Relaxed structures from a DFT study of randomly placed Si atoms on Pd sites in Pd2Si (P-62m); 3.2 per 100 lattice sites, or 5% of the Pd sites

They can include metastable forms, forms that only their symmetry keeps from distorting, and reference structures, such as a clean host or a free molecule. Many lattices were held, and may come from another functional. Learned potentials proposed many of the starting structures, and made any amorphous part.

A periodic cell (120 Pd and 69 Si atoms), relaxed in PBEsol with the lattice free:
189
Lattice="0.0163 -11.4186 6.6585 -9.9008 5.7126 6.6417 -9.8913 -5.6848 -9.9721" pbc="T T T"
Si -9.854 -5.676 -8.246
Si -13.169 -3.769 -6.771
Pd -11.708 -5.713 -6.661
Si -9.9 -9.529 -6.594
Pd -8.967 -7.145 -6.464
Pd -9.004 -4.252 -6.393
Pd -10.633 -11.459 -5.051
Pd -7.83 -9.213 -4.989
Pd -11.226 -7.962 -4.953
Si -7.437 -5.725 -4.976
Pd -14.612 -2.136 -4.985
Pd -13.861 -5.416 -4.924
Si -10.209 -5.746 -4.805
Pd -11.321 -3.551 -4.805
Si -9.894 -13.362 -3.39
Pd -8.413 -11.449 -3.377
Si -9.883 -9.531 -3.362
Pd -8.864 -7.178 -3.366
Pd -15.56 -7.143 -3.353
Pd -5.268 -5.685 -3.45
Pd -8.849 -4.293 -3.368
Pd -12.247 -12.957 -3.303
Pd -12.26 -9.965 -3.336
Si -13.251 -7.769 -3.345
Si -6.52 -7.8 -3.326
Si -12.067 -5.627 -3.271
Si -6.499 -3.6 -3.329
Si -13.4 -3.525 -3.27
Si -9.903 -1.868 -3.34
Si -16.524 -1.813 -3.256
Pd -18.904 -1.505 -3.303
Pd -12.347 -1.421 -3.262
Pd -15.705 -4.071 -3.204
Si -10.106 -5.726 -1.832
Pd -11.178 -3.496 -1.789
Pd -4.486 -3.475 -1.805
Pd -7.955 -9.204 -1.683
Pd -11.138 -7.96 -1.745
Si -16.574 -5.711 -1.665
Pd -13.873 -5.667 -1.695
Si -7.364 -5.713 -1.662
Pd -7.896 -2.256 -1.73
Pd -11.038 -14.845 -1.572
Pd -8.087 -13.645 -1.581
Si -13.091 -11.416 -1.6
Pd -10.587 -11.424 -1.596
Si -6.779 -11.417 -1.644
Pd -14.391 -9.159 -1.647
Pd -10.642 0.007 -1.561
Pd -17.26 0.07 -1.617
Pd -17.902 -3.471 -1.547
Pd -14.496 -2.127 -1.499
Si -13.196 0.03 -1.449
Pd -5.772 -12.857 -0.054
Pd -14.964 -11.374 -0.052
Pd -5.688 -9.896 -0.099
Pd -15.585 -7.234 -0.064
Pd -8.991 -7.153 -0.099
Pd -5.159 -5.672 -0.15
Pd -9.001 -4.246 -0.122
Si -16.512 -2.036 -0.067
Pd -5.645 -1.525 -0.129
Si -6.632 -15.09 -0.047
Si -16.472 -9.495 0.04
Si -9.888 -9.469 0.048
Si -13.181 -7.616 -0.024
Pd -18.26 -5.766 0.018
Pd -11.681 -5.71 -0.013
Pd -15.56 -4.279 0.028
Pd -2.439 -4.163 -0.02
Si -13.185 -3.823 0.01
Si -6.579 -3.726 -0.002
Si -9.837 -1.946 -0.016
Si -3.247 -1.898 0.015
Pd -8.271 -0.09 -0.021
Pd -12.283 -12.952 0.115
Pd -8.404 -11.388 0.092
Pd -12.264 -9.821 0.083
Si -6.585 -7.665 0.054
Pd -12.23 -1.629 0.1
Pd -1.727 -0.014 0.068
Si -9.899 -13.326 0.158
Pd -15.2 0.01 0.23
Pd -17.19 -11.509 1.632
Pd -4.044 -11.372 1.645
Pd -7.905 -9.11 1.647
Pd -4.583 -7.897 1.558
Si -3.329 -5.733 1.579
Pd -4.629 -3.503 1.636
Si -13.184 0.029 1.643
Pd -10.522 -0.048 1.643
Pd -7.851 -13.599 1.748
Si -13.244 -11.382 1.683
Pd -10.616 -11.373 1.731
Si -6.609 -11.332 1.672
Pd -14.531 -9.195 1.681
Pd -17.691 -7.969 1.684
Si -16.463 -5.813 1.678
Si -9.774 -5.694 1.679
Pd -7.306 -5.685 1.676
Pd -14.489 -2.271 1.663
Pd -7.819 -2.31 1.65
Pd -1.192 -2.274 1.719
Si -6.531 -0.093 1.653
Pd -4.01 -0.092 1.651
Pd -14.518 2.345 1.651
Pd -11.254 -7.768 1.842
Pd -13.796 -5.864 1.794
Pd -11.208 -3.68 1.828
Pd -12.167 1.748 3.074
Pd -2.391 -7.307 3.201
Si -3.27 -1.969 3.226
Pd -5.671 1.545 3.232
Pd -18.907 -9.91 3.27
Pd -5.703 -9.801 3.287
Si -16.525 -9.556 3.341
Si -3.28 -9.521 3.266
Si -6.578 -7.578 3.347
Si -11.77 -5.759 3.305
Pd -5.061 -5.733 3.33
Pd -2.422 -4.242 3.263
Si -6.536 -3.805 3.339
Si -13.317 -3.701 3.269
Si -9.858 -1.899 3.279
Pd -12.257 -1.518 3.291
Pd -8.285 -0.049 3.338
Si -3.336 -13.21 3.408
Pd -5.685 -12.788 3.38
Pd -14.951 -11.379 3.424
Pd -8.372 -11.336 3.386
Pd -12.319 -9.917 3.404
Si -9.905 -9.474 3.378
Si -13.359 -7.798 3.407
Pd -8.975 -7.208 3.402
Pd -15.609 -4.32 3.35
Pd -8.946 -4.144 3.441
Pd -5.654 -1.519 3.416
Si -9.741 1.872 3.359
Pd -15.669 -7.304 3.496
Si -13.204 0.087 4.826
Pd -1.356 -9.273 4.941
Pd -11.307 -7.742 4.868
Si -3.251 -5.803 4.942
Pd -13.714 -5.72 4.915
Pd -11.427 -3.795 4.87
Pd -14.521 -2.186 4.886
Pd -10.653 0.149 4.876
Pd -7.8 2.371 4.883
Si -6.529 -11.282 5
Pd -3.897 -11.261 4.961
Pd -4.51 -7.976 4.987
Pd -4.511 -3.504 4.951
Pd -7.859 -2.195 5.042
Si -6.52 0.144 4.977
Pd -11.171 3.513 4.964
Pd -7.795 -9.117 5.068
Si -9.819 -5.696 5.147
Pd -7.304 -5.746 5.144
Pd -14.464 -9.279 5.177
Si -8.816 -3.876 6.414
Si -9.943 -1.625 6.467
Pd -12.32 -1.522 6.482
Si -9.747 -9.657 6.579
Si -13.329 -7.57 6.629
Si -6.32 -3.751 6.606
Pd -8.346 0.131 6.563
Si -9.932 1.951 6.641
Pd -5.628 -9.874 6.724
Si -3.22 -9.524 6.742
Si -6.538 -7.616 6.718
Pd -4.96 -5.741 6.663
Si -13.177 -3.797 6.722
Pd -12.146 -9.675 6.82
Pd -9.107 -7.338 6.775
Pd -11.645 -5.828 6.829
Pd -10.872 -3.338 8.058
Pd -7.312 -5.487 8.152
Si -9.702 -5.434 8.177
Pd -7.959 -2.295 8.19
Pd -7.882 -9.26 8.303
Pd -4.502 -7.916 8.338
Si -11.081 -7.832 8.309
Pd -10.6 0.01 8.254
Si -6.586 -7.591 9.848
Pd -9.061 -7.206 9.781
Pd -11.578 -5.74 9.768
Pd -8.976 -4.163 10.037
Si -9.903 -1.929 10.042
Si -9.905 -5.761 11.611

A periodic cell (120 Pd and 69 Si atoms), relaxed in PBEsol with the lattice free:
189
Lattice="-9.8182 5.6903 -6.6833 -6.555 -11.4061 -3.349 -6.5657 0.0051 13.3986" pbc="T T T"
Si -16.368 -5.673 -8.405
Pd -13.874 -5.661 -8.412
Pd -14.444 -2.23 -8.378
Pd -11.593 -5.64 -6.753
Pd -12.183 1.545 -6.794
Si -13.134 -7.544 -6.693
Si -13.125 -3.781 -6.712
Pd -12.237 -1.512 -6.707
Pd -15.513 -4.166 -6.645
Pd -11.218 -7.806 -5.024
Si -16.368 -5.7 -4.972
Pd -13.796 -5.719 -5.012
Si -9.861 -5.624 -5.016
Pd -11.115 -3.467 -5.034
Pd -14.369 -2.186 -4.982
Si -13.098 0.037 -4.984
Pd -10.576 0.011 -5.02
Pd -7.837 2.252 -5.009
Pd -11.118 3.478 -5.038
Si -16.336 -2.003 -3.506
Si -6.556 -7.578 -3.445
Pd -8.955 -7.27 -3.445
Si -13.079 -3.8 -3.403
Si -6.567 -3.817 -3.353
Si -9.838 -1.907 -3.379
Pd -12.222 -1.517 -3.356
Pd -5.669 -1.522 -3.41
Pd -8.962 4.218 -3.359
Si -9.833 -9.495 -3.318
Si -13.09 -7.583 -3.318
Pd -15.468 -7.213 -3.313
Pd -11.572 -5.65 -3.283
Pd -15.433 -4.185 -3.297
Pd -8.37 -0.002 -3.305
Pd -12.157 1.532 -3.26
Pd -5.758 1.565 -3.281
Si -9.795 1.94 -3.347
Pd -18.161 -5.673 -3.2
Pd -9.009 -4.15 -3.245
Pd -14.98 -0.039 -3.127
Si -20.314 -5.642 -1.795
Pd -7.809 -9.149 -1.7
Pd -11.074 -7.949 -1.7
Si -9.788 -5.804 -1.682
Pd -7.233 -5.811 -1.741
Si -3.368 -5.743 -1.667
Pd -4.648 -3.501 -1.675
Pd -7.709 -2.254 -1.677
Si -6.558 -0.028 -1.672
Pd -3.955 0.002 -1.717
Pd -7.933 2.227 -1.66
Pd -14.358 2.321 -1.65
Pd -13.787 -5.757 -1.597
Si -16.3 -5.723 -1.632
Pd -17.54 -3.395 -1.645
Si -13.085 0.023 -1.645
Pd -11.05 3.489 -1.613
Pd -11.211 -3.418 -1.521
Pd -14.051 -2.354 -1.456
Pd -10.629 -0.256 -1.495
Pd -18.272 -5.686 -0.179
Pd -15.047 -0.015 -0.21
Si -13.01 3.802 -0.16
Pd -8.876 -4.261 -0.056
Si -9.569 -2.003 -0.061
Pd -5.671 1.545 -0.058
Si -9.811 -9.498 -0.031
Si -13.1 -7.634 0.001
Si -6.549 -7.6 0.001
Pd -15.533 -7.307 0.029
Pd -5.045 -5.692 0.031
Si -6.521 -3.795 0.01
Si -19.621 -3.663 -0.025
Si -3.266 -1.898 0.05
Si -12.105 -1.729 0.035
Pd -8.275 -0.003 0.019
Pd -1.741 0.019 -0.042
Pd -12.245 1.543 0.035
Si -9.801 1.891 0.029
Pd -8.929 -7.254 0.051
Pd -11.5 -5.798 0.075
Pd -15.502 -4.249 0.098
Si -16.336 -2.033 0.086
Pd -5.634 -1.516 0.052
Si -13.109 -4.079 0.167
Pd -14.245 -2.175 1.526
Pd -10.63 -0.26 1.524
Pd -17.791 -3.536 1.613
Pd -11.008 -3.351 1.588
Si -13.137 -0.009 1.618
Pd -7.877 -9.2 1.744
Pd -13.853 -5.901 1.681
Si -16.48 -5.794 1.659
Pd -20.387 -5.725 1.654
Si -9.746 -5.694 1.711
Pd -7.236 -5.679 1.711
Pd -4.5 -3.502 1.736
Pd -7.815 -2.255 1.723
Si -6.527 0.054 1.681
Pd -3.96 0.07 1.652
Pd -7.825 2.216 1.679
Pd -11.059 3.411 1.671
Pd -11.059 -8.004 1.825
Pd -16.973 -0.007 1.78
Pd -14.607 1.986 1.806
Pd -11.629 -5.617 3.216
Pd -15.499 -4.178 3.223
Si -6.482 -3.681 3.26
Si -16.54 -2.061 3.264
Si -3.223 -1.86 3.336
Pd -18.843 -1.521 3.34
Pd -5.603 -1.434 3.338
Pd -8.327 0.001 3.349
Pd -1.724 0.017 3.344
Pd -12.2 1.457 3.307
Si -12.991 3.71 3.28
Si -9.787 -9.38 3.369
Si -13.127 -7.643 3.385
Pd -15.554 -7.289 3.386
Pd -18.156 -5.683 3.377
Si -19.691 -3.792 3.399
Si -13.151 -3.785 3.409
Si -9.8 -1.915 3.439
Pd -12.24 -1.559 3.358
Si -14.962 -0.121 3.354
Pd -5.657 1.563 3.361
Si -9.816 1.865 3.356
Si -15.326 3.988 3.403
Pd -8.857 -7.103 3.488
Pd -8.884 -4.205 3.484
Si -16.547 1.873 3.49
Pd -12.244 -9.975 3.627
Pd -14.538 -2.07 4.897
Pd -14.534 2.02 4.908
Pd -17.735 -7.906 5.045
Pd -11.169 -7.816 4.989
Si -16.365 -5.666 4.999
Pd -13.819 -5.699 4.968
Si -7.351 -5.729 4.982
Si -10.119 -5.649 5.021
Pd -17.652 -3.438 5.012
Pd -7.694 -2.198 5.023
Pd -16.982 -0.113 4.975
Pd -10.545 -0.03 5.05
Pd -11.228 3.514 4.999
Pd -11.188 -3.463 5.066
Si -13.047 -0.035 5.067
Si -6.505 0.053 5.069
Pd -3.968 0.134 5.054
Pd -7.769 2.205 5.104
Pd -14.631 -9.347 5.203
Pd -8.826 -4.257 6.536
Pd -12.147 -9.844 6.577
Pd -8.846 -7.085 6.59
Si -9.816 -1.941 6.637
Si -9.846 1.873 6.646
Pd -15.521 4.112 6.617
Si -13.147 -7.59 6.718
Pd -15.514 -7.142 6.715
Pd -15.489 -4.125 6.655
Si -6.496 -3.65 6.652
Pd -8.304 -0.069 6.731
Pd -12.26 1.549 6.692
Pd -11.691 -5.666 6.779
Si -13.134 -3.743 6.794
Si -16.406 -1.903 6.792
Pd -12.24 -1.494 6.781
Pd -14.858 -0.022 6.775
Si -16.374 1.865 6.837
Si -13.122 3.834 6.755
Pd -5.548 -1.429 6.87
Pd -14.454 -9.263 8.217
Pd -11.066 -7.931 8.271
Si -9.795 -5.67 8.317
Pd -10.974 -3.432 8.283
Pd -13.891 -5.604 8.424
Pd -7.85 -2.346 8.372
Pd -14.415 -2.239 8.434
Si -13.125 0.064 8.423
Pd -10.456 0.152 8.497
Si -6.764 -0.136 8.628
Pd -11.579 -5.691 9.947
Pd -12.268 -9.828 9.955
Si -9.947 -2.03 10.046
Pd -9.012 -4.234 10.116
Si -8.585 0.065 10.19
Si -10.021 2.115 10.151
Pd -7.908 -2.062 11.557
Si -6.501 0.049 11.636

A periodic cell (120 Pd and 69 Si atoms), relaxed in PBEsol with the lattice free:
189
Lattice="-9.8353 5.68 3.3833 -0.0156 11.3192 -10.1287 -9.8209 -5.6594 -10.1429" pbc="T T T"
Si -9.808 5.758 -18.559
Pd -8.911 4.026 -17.087
Pd -11.58 5.613 -16.957
Si -16.336 9.563 -17.02
Si -6.564 7.564 -16.852
Pd -8.964 7.164 -16.822
Si -13.13 7.547 -16.841
Si -9.925 1.864 -16.75
Pd -11.065 3.463 -15.217
Pd -13.826 5.582 -15.228
Si -9.843 5.584 -15.219
Pd -7.301 5.58 -15.202
Pd -11.178 7.815 -15.219
Si -17.523 7.897 -15.217
Pd -7.799 9.109 -15.218
Pd -14.516 9.207 -15.205
Pd -17.057 11.467 -15.181
Pd -12.219 1.491 -13.598
Pd -15.546 7.16 -13.594
Pd -8.993 7.172 -13.587
Si -13.131 7.536 -13.558
Si -6.592 7.543 -13.552
Si -9.874 9.414 -13.588
Pd -12.287 9.793 -13.566
Si -9.821 1.863 -13.515
Si -13.12 3.751 -13.542
Pd -8.931 4.095 -13.46
Pd -11.637 5.642 -13.482
Pd -14.853 11.37 -13.458
Si -9.827 -1.863 -13.384
Pd -15.634 4.062 -13.391
Si -16.328 9.501 -13.41
Pd -5.677 9.765 -13.44
Pd -11.1 3.391 -11.854
Si -9.841 5.702 -11.863
Si -13.067 0.029 -11.833
Pd -10.511 0.049 -11.845
Pd -14.263 2.326 -11.753
Si -16.445 5.728 -11.833
Pd -7.3 5.799 -11.844
Pd -17.664 7.88 -11.834
Pd -11.116 7.918 -11.849
Pd -14.38 9.072 -11.83
Pd -7.862 9.076 -11.807
Pd -10.585 11.192 -11.823
Si -13.119 11.268 -11.795
Si -6.59 11.287 -11.801
Pd -14.423 13.561 -11.79
Pd -7.651 2.228 -11.7
Pd -13.918 5.467 -11.728
Pd -4.269 7.972 -11.691
Pd -12.208 -1.508 -10.157
Pd -14.875 0.022 -10.173
Si -16.382 1.855 -10.214
Si -6.632 3.996 -10.199
Si -15.41 4.097 -10.15
Pd -8.991 4.173 -10.173
Pd -11.567 5.691 -10.162
Pd -5.038 5.738 -10.169
Si -13.091 7.526 -10.172
Pd -12.204 12.868 -10.205
Pd -5.777 12.889 -10.196
Pd -8.934 -4.105 -10.15
Si -9.836 -1.885 -10.108
Pd -8.336 -0.011 -10.113
Pd -12.182 1.444 -10.085
Si -5.617 1.704 -10.115
Si -9.809 1.892 -10.117
Si -12.889 3.702 -10.147
Pd -18.106 5.679 -10.117
Pd -15.468 7.19 -10.118
Pd -9.005 7.18 -10.109
Si -2.425 7.295 -10.122
Si -6.612 7.583 -10.123
Si -9.849 9.442 -10.141
Si -16.384 9.452 -10.146
Pd -12.25 9.789 -10.064
Pd -14.876 11.346 -10.094
Pd -8.365 11.38 -10.146
Pd -1.727 11.378 -10.092
Si -9.849 13.232 -10.148
Si -3.373 9.681 -10.037
Pd -5.751 9.818 -10.05
Pd -7.62 2.266 -8.57
Pd -13.883 5.369 -8.568
Pd -14.377 -2.231 -8.455
Pd -17.125 0.072 -8.473
Pd -14.403 2.366 -8.537
Pd -4.694 3.414 -8.474
Pd -17.549 3.477 -8.46
Pd -7.278 5.696 -8.456
Pd -4.363 7.883 -8.547
Pd -1.419 8.982 -8.546
Si -13.129 11.32 -8.463
Pd -11.081 -3.398 -8.414
Pd -7.865 -2.199 -8.382
Pd -10.528 -0.056 -8.389
Si -13.09 -0.037 -8.448
Si -6.615 -0.005 -8.391
Pd -11.07 3.439 -8.447
Si -3.384 5.612 -8.402
Si -16.362 5.696 -8.361
Si -9.85 5.659 -8.429
Pd -11.075 7.901 -8.394
Pd -7.987 9.196 -8.4
Si -6.624 11.418 -8.435
Pd -4.052 11.542 -8.439
Pd -7.83 13.6 -8.435
Pd -14.451 9.077 -8.347
Pd -10.619 11.485 -8.328
Pd -11.2 14.705 -8.301
Si -6.575 7.568 -6.895
Pd -5.646 9.767 -6.928
Pd -5.633 -1.489 -6.793
Pd -14.843 0.111 -6.837
Pd -12.243 1.542 -6.771
Si -9.853 1.888 -6.83
Pd -8.935 4.112 -6.802
Pd -2.405 4.125 -6.835
Si -12.974 7.57 -6.839
Si -9.765 13.297 -6.836
Si -9.837 -1.878 -6.707
Pd -12.268 -1.522 -6.717
Pd -8.307 0.085 -6.7
Si -16.39 1.945 -6.703
Si -3.312 1.882 -6.715
Si -6.562 3.782 -6.721
Pd -15.51 4.168 -6.653
Pd -11.634 5.598 -6.738
Pd -5.107 5.691 -6.69
Pd -8.926 7.121 -6.734
Pd -2.465 7.152 -6.657
Si -3.272 9.429 -6.734
Si -9.838 9.458 -6.713
Pd -12.251 9.845 -6.723
Pd -5.735 1.527 -6.641
Si -13.129 3.76 -6.647
Pd -8.306 11.435 -6.616
Pd -5.781 12.882 -6.627
Pd -8.915 15.502 -6.627
Pd -13.945 5.957 -5.168
Pd -10.716 11.628 -5.194
Si -13.141 0.033 -5.081
Pd -10.566 -0.012 -5.077
Pd -14.366 2.233 -5.051
Pd -4.477 3.417 -5.053
Si -3.276 5.594 -5.068
Pd -0.65 5.557 -5.124
Si -9.872 5.687 -5.068
Pd -11.076 7.895 -5.098
Pd -4.61 7.945 -5.056
Pd -7.813 9.088 -5.149
Si -6.418 11.094 -5.093
Si -6.532 -0.054 -5.038
Pd -3.982 -0.034 -5.05
Pd -10.907 3.397 -4.957
Pd -7.907 2.329 -4.918
Pd -7.396 5.435 -4.892
Si -6.578 7.456 -3.576
Pd -8.313 11.46 -3.587
Si -9.855 9.527 -3.527
Pd -8.29 -0.048 -3.372
Pd -5.665 1.456 -3.362
Si -6.348 3.72 -3.372
Si -13.117 3.759 -3.363
Si -8.931 3.999 -3.357
Pd -2.372 4.156 -3.358
Pd -11.669 5.663 -3.443
Pd -5.007 5.707 -3.365
Pd -12.267 1.502 -3.338
Si -9.904 1.671 -3.347
Si -3.256 1.866 -3.327
Pd -8.973 7.275 -3.341
Pd -7.915 2.333 -1.793
Pd -10.947 3.464 -1.821
Pd -7.394 5.433 -1.841
Pd -1.258 2.204 -1.707
Pd -4.518 3.455 -1.693
Si -9.931 5.718 -1.704
Pd -11.226 7.852 -1.682
Si -7.904 9.002 -1.74
Pd -3.997 0.026 -1.644
Si -13.121 3.78 -0.075
Pd -8.942 7.228 -0.078
Si -3.295 1.915 -0.023
Si -6.584 3.826 0.036
Pd -9.017 4.171 0.055
Pd -11.593 5.6 0.051
Si -9.824 5.697 1.714

A periodic cell (120 Pd and 69 Si atoms), relaxed in PBEsol with the lattice free:
189
Lattice="-9.8549 5.7068 3.3615 -0.0268 11.3505 -10.0589 -9.8477 -5.687 -10.0973" pbc="T T T"
Si -9.813 5.777 -18.444
Pd -8.923 4.026 -16.981
Pd -11.619 5.623 -16.858
Si -16.391 9.579 -16.905
Pd -8.979 7.181 -16.706
Si -13.173 7.564 -16.719
Si -9.958 1.862 -16.645
Pd -11.084 3.477 -15.118
Pd -13.871 5.573 -15.109
Si -9.872 5.594 -15.118
Pd -7.33 5.599 -15.093
Pd -11.217 7.816 -15.129
Si -17.592 7.886 -15.077
Pd -7.811 9.143 -15.137
Pd -14.58 9.245 -15.101
Pd -17.094 11.505 -15.095
Pd -12.275 1.501 -13.521
Pd -15.579 7.172 -13.486
Pd -9.022 7.212 -13.507
Si -13.163 7.56 -13.475
Si -6.613 7.576 -13.478
Si -9.9 9.448 -13.521
Pd -12.313 9.816 -13.503
Si -9.874 1.882 -13.435
Si -13.179 3.761 -13.43
Pd -8.947 4.099 -13.358
Pd -11.678 5.659 -13.386
Pd -5.694 9.795 -13.362
Si -9.835 -1.864 -13.252
Si -16.361 9.525 -13.297
Pd -14.894 11.404 -13.349
Pd -15.764 4.044 -13.193
Si -13.11 -0.012 -11.787
Pd -10.57 0.042 -11.792
Pd -11.133 3.402 -11.791
Si -9.865 5.735 -11.794
Pd -7.319 5.836 -11.781
Pd -11.143 7.954 -11.764
Pd -14.374 2.245 -11.683
Si -16.462 5.788 -11.681
Pd -17.7 7.916 -11.749
Pd -14.378 9.098 -11.746
Pd -7.874 9.099 -11.723
Pd -10.611 11.199 -11.74
Si -13.13 11.282 -11.713
Si -6.609 11.3 -11.716
Pd -14.46 13.622 -11.73
Pd -7.61 2.249 -11.579
Pd -13.952 5.483 -11.636
Pd -4.247 8.034 -11.609
Si -16.441 1.726 -10.222
Si -15.477 3.978 -10.168
Pd -12.23 12.916 -10.152
Si -9.868 -1.918 -10.062
Pd -12.235 -1.549 -10.114
Pd -8.361 -0.061 -10.136
Pd -14.883 -0.048 -10.089
Pd -12.214 1.432 -10.055
Si -9.827 1.886 -10.092
Si -12.923 3.687 -10.112
Si -6.657 4.059 -10.103
Pd -9.016 4.2 -10.119
Pd -11.585 5.697 -10.089
Pd -5.063 5.806 -10.105
Si -13.102 7.541 -10.076
Si -16.414 9.515 -10.083
Si -9.865 9.467 -10.059
Pd -8.389 11.415 -10.062
Pd -5.794 12.923 -10.141
Si -9.876 13.271 -10.094
Si -5.647 1.772 -10.034
Pd -18.167 5.752 -10.01
Pd -9.022 7.202 -10.037
Pd -15.477 7.26 -10.029
Si -2.425 7.352 -10.044
Si -6.638 7.628 -10.044
Pd -12.274 9.814 -9.958
Pd -5.767 9.856 -9.958
Pd -14.9 11.413 -10.039
Pd -1.722 11.416 -10.002
Si -3.377 9.733 -9.92
Pd -7.699 2.237 -8.552
Pd -13.934 5.327 -8.573
Pd -17.189 0.042 -8.467
Pd -14.404 2.349 -8.503
Pd -17.506 3.439 -8.546
Pd -4.373 7.926 -8.461
Pd -1.412 9.006 -8.461
Pd -11.073 -3.404 -8.36
Pd -14.397 -2.288 -8.39
Pd -7.899 -2.212 -8.354
Si -13.089 -0.065 -8.407
Pd -10.543 -0.073 -8.368
Si -6.659 -0.019 -8.402
Pd -11.084 3.418 -8.416
Pd -4.752 3.491 -8.419
Si -16.368 5.695 -8.354
Si -9.865 5.666 -8.364
Pd -7.293 5.737 -8.376
Si -13.156 11.392 -8.403
Si -6.643 11.473 -8.357
Pd -4.073 11.609 -8.362
Pd -7.838 13.661 -8.377
Si -3.409 5.663 -8.349
Pd -11.07 7.923 -8.319
Pd -14.521 9.167 -8.28
Pd -8.013 9.225 -8.319
Pd -10.645 11.538 -8.261
Pd -11.231 14.78 -8.252
Si -13.034 7.585 -6.907
Pd -5.664 9.817 -6.865
Pd -5.644 -1.484 -6.797
Pd -14.882 0.09 -6.838
Pd -18.801 1.585 -6.77
Si -9.872 1.875 -6.803
Pd -8.949 4.099 -6.775
Pd -2.434 4.15 -6.819
Si -6.586 7.608 -6.811
Si -9.78 13.358 -6.806
Si -6.553 -3.761 -6.702
Si -9.85 -1.886 -6.66
Pd -12.286 -1.534 -6.669
Pd -8.318 0.081 -6.674
Pd -12.264 1.525 -6.739
Pd -5.766 1.537 -6.655
Si -16.424 1.926 -6.704
Si -3.349 1.884 -6.747
Si -6.569 3.8 -6.677
Pd -15.565 4.153 -6.651
Pd -11.695 5.581 -6.732
Pd -8.947 7.143 -6.657
Si -9.872 9.493 -6.656
Si -3.285 9.469 -6.662
Pd -12.294 9.881 -6.689
Si -13.18 3.737 -6.642
Pd -5.117 5.734 -6.6
Pd -2.48 7.187 -6.574
Pd -8.943 15.564 -6.576
Pd -8.327 11.484 -6.545
Pd -5.816 12.921 -6.526
Pd -14.019 6.015 -5.229
Pd -10.75 11.684 -5.152
Si -13.188 0.031 -5.061
Pd -10.577 0 -5.06
Pd -0.645 5.56 -5.071
Si -9.929 5.665 -5.064
Pd -11.198 7.876 -5.11
Pd -7.825 9.12 -5.104
Si -6.533 -0.043 -5.024
Pd -4.004 -0.018 -5.041
Pd -14.415 2.218 -5.039
Pd -4.48 3.398 -5.038
Si -3.263 5.588 -5.023
Pd -4.657 8.014 -4.967
Si -6.423 11.11 -5.004
Pd -7.907 2.329 -4.887
Pd -10.919 3.376 -4.939
Pd -7.437 5.411 -4.854
Si -9.948 9.56 -3.678
Pd -11.753 5.651 -3.484
Si -6.631 7.455 -3.506
Pd -8.338 11.486 -3.514
Pd -8.299 -0.056 -3.359
Si -13.161 3.739 -3.362
Pd -5.022 5.704 -3.377
Pd -9.048 7.281 -3.384
Pd -12.292 1.489 -3.324
Pd -5.67 1.452 -3.328
Si -9.918 1.662 -3.316
Si -3.262 1.85 -3.324
Si -6.357 3.713 -3.341
Si -8.943 3.993 -3.334
Pd -2.357 4.137 -3.349
Si -8.273 9.286 -1.883
Pd -7.927 2.326 -1.791
Pd -10.992 3.482 -1.842
Pd -7.394 5.526 -1.839
Si -9.981 5.737 -1.757
Pd -1.252 2.181 -1.72
Pd -4.509 3.452 -1.697
Pd -11.329 7.847 -1.738
Pd -3.981 -0.002 -1.635
Pd -8.967 7.296 -0.187
Si -13.143 3.808 -0.102
Si -3.295 1.907 -0.027
Si -6.601 3.822 0.008
Pd -9.038 4.179 0.003
Pd -11.607 5.621 0.015
Si -9.84 5.721 1.674
